Relaxed crystal structures

CaMgZr12O26 (R-3), relaxed in r2SCAN+rVV10:
{"group": "R-3", "cell": {"a": 9.621, "c": 17.309}, "sites": [["Mg", "3a", 0, 0, 0], ["Ca", "3b", 0, 0, 0.5], ["Zr", "18f", 0.2215, 0.2588, 0.168], ["Zr", "18f", 0.1883, 0.228, 0.6728], ["O", "6c", 0, 0, 0.3611], ["O", "18f", -0.189, 0.0188, 0.0568], ["O", "18f", -0.2521, -0.0682, 0.5483], ["O", "18f", -0.1659, -0.1944, 0.1988], ["O", "18f", -0.2069, -0.2474, 0.703]]}

YSc3Zr10O26 (P-1), relaxed in r2SCAN+rVV10:
{"group": "P-1", "cell": {"a": 8.004, "b": 8.013, "c": 7.991, "alpha": 73.67, "beta": 73.89, "gamma": 73.84}, "sites": [["Sc", "1a", 0, 0, 0], ["Y", "1h", 0.5, 0.5, 0.5], ["Sc", "2i", 0.3924, 0.2033, 0.9129], ["Zr", "2i", 0.9106, 0.3945, 0.2045], ["Zr", "2i", 0.209, 0.9095, 0.3905], ["Zr", "2i", 0.8601, 0.7141, 0.4429], ["Zr", "2i", 0.4456, 0.8682, 0.7183], ["Zr", "2i", 0.7085, 0.4509, 0.8631], ["O", "2i", 0.3639, 0.3588, 0.3635], ["O", "2i", 0.8707, 0.2618, 0.0381], ["O", "2i", 0.0355, 0.877, 0.2628], ["O", "2i", 0.2596, 0.0417, 0.8686], ["O", "2i", 0.2991, 0.7282, 0.6182], ["O", "2i", 0.623, 0.3019, 0.7249], ["O", "2i", 0.7292, 0.6138, 0.3011], ["O", "2i", 0.0318, 0.1732, 0.3948], ["O", "2i", 0.3946, 0.0303, 0.1744], ["O", "2i", 0.1693, 0.3969, 0.0315], ["O", "2i", 0.4934, 0.6639, 0.9505], ["O", "2i", 0.9479, 0.492, 0.6638], ["O", "2i", 0.6641, 0.9518, 0.4934]]}

Lu2Zr5O13 (I-4m2), relaxed in r2SCAN+rVV10:
{"group": "I-4m2", "cell": {"a": 3.619, "c": 36.345}, "sites": [["Zr", "2a", 0, 0, 0], ["Zr", "4e", 0, 0, 0.5713], ["Zr", "4e", 0, 0, 0.1426], ["Lu", "4e", 0, 0, 0.7109], ["O", "2c", 0, 0.5, 0.25], ["O", "4f", 0, 0.5, 0.0284], ["O", "4f", 0, 0.5, 0.0998], ["O", "4f", 0, 0.5, 0.1712], ["O", "4f", 0, 0.5, 0.9571], ["O", "4f", 0, 0.5, 0.8859], ["O", "4f", 0, 0.5, 0.8151]]}

Y2Zr5O12S (P21/m), relaxed in r2SCAN+rVV10:
{"group": "P2_1/m", "cell": {"a": 6.448, "b": 3.638, "c": 21.287, "beta": 96.26}, "sites": [["Zr", "2e", 0.7553, 0.25, 0.002], ["Zr", "2e", 0.1308, 0.25, 0.1393], ["Zr", "2e", 0.509, 0.25, 0.2748], ["Zr", "2e", 0.3799, 0.25, 0.8653], ["Zr", "2e", 1.0029, 0.25, 0.7283], ["Y", "2e", 0.8839, 0.25, 0.4109], ["Y", "2e", 0.615, 0.25, 0.5891], ["S", "2e", 0.2465, 0.25, 0.5002], ["O", "2e", 0.0617, 0.25, 0.0414], ["O", "2e", 0.439, 0.25, 0.1772], ["O", "2e", 0.8229, 0.25, 0.3085], ["O", "2e", 0.6877, 0.25, 0.9043], ["O", "2e", 0.3141, 0.25, 0.7679], ["O", "2e", 0.9515, 0.25, 0.6233], ["O", "2e", 0.3722, 0.25, 0.973], ["O", "2e", 0.7494, 0.25, 0.11], ["O", "2e", 0.1315, 0.25, 0.2465], ["O", "2e", 0.5374, 0.25, 0.3842], ["O", "2e", 0.9964, 0.25, 0.8346], ["O", "2e", 0.6261, 0.25, 0.6985]]}

Lu4Zr3O10SCl2 (Pm), relaxed in r2SCAN+rVV10:
{"group": "Pm", "cell": {"a": 6.368, "b": 3.641, "c": 24.534, "beta": 94.73}, "sites": [["Zr", "1a", 0, 0, 0.001], ["Zr", "1b", 0.5055, 0.5, 0.9978], ["Zr", "1a", 0.7084, 0, 0.1188], ["Zr", "1b", 0.2155, 0.5, 0.1169], ["Zr", "1a", 0.2899, 0, 0.8819], ["Zr", "1b", 0.7969, 0.5, 0.88], ["Lu", "1a", 0.4193, 0, 0.2354], ["Lu", "1b", 0.9173, 0.5, 0.2349], ["Lu", "1a", 0.5883, 0, 0.764], ["Lu", "1b", 0.0865, 0.5, 0.7636], ["Lu", "1a", 0.7987, 0, 0.3848], ["Lu", "1b", 0.2986, 0.5, 0.3849], ["Lu", "1a", 0.502, 0, 0.5003], ["Lu", "1b", 0.0019, 0.5, 0.5004], ["S", "1a", 0.1101, 0, 0.3101], ["S", "1b", 0.6068, 0.5, 0.3097], ["Cl", "1a", 0.191, 0, 0.5708], ["Cl", "1b", 0.691, 0.5, 0.5709], ["Cl", "1a", 0.9024, 0, 0.6936], ["Cl", "1b", 0.3944, 0.5, 0.6933], ["O", "1a", 0.4744, 0, 0.4085], ["O", "1b", 0.9733, 0.5, 0.4083], ["O", "1a", 0.8271, 0, 0.4768], ["O", "1b", 0.3267, 0.5, 0.4768], ["O", "1a", 0.7103, 0, 0.0338], ["O", "1a", 0.0633, 0, 0.0937], ["O", "1a", 0.4116, 0, 0.1484], ["O", "1a", 0.75, 0, 0.2128], ["O", "1a", 0.357, 0, 0.9745], ["O", "1a", -0.0017, 0, 0.9159], ["O", "1a", 0.6413, 0, 0.8559], ["O", "1a", 0.2705, 0, 0.7913], ["O", "1b", 0.1484, 0.5, 0.0244], ["O", "1b", 0.5072, 0.5, 0.0829], ["O", "1b", 0.8643, 0.5, 0.1428], ["O", "1b", 0.2353, 0.5, 0.2078], ["O", "1b", 0.7952, 0.5, 0.965], ["O", "1b", 0.4424, 0.5, 0.9051], ["O", "1b", 0.0939, 0.5, 0.8505], ["O", "1b", 0.7555, 0.5, 0.7859]]}
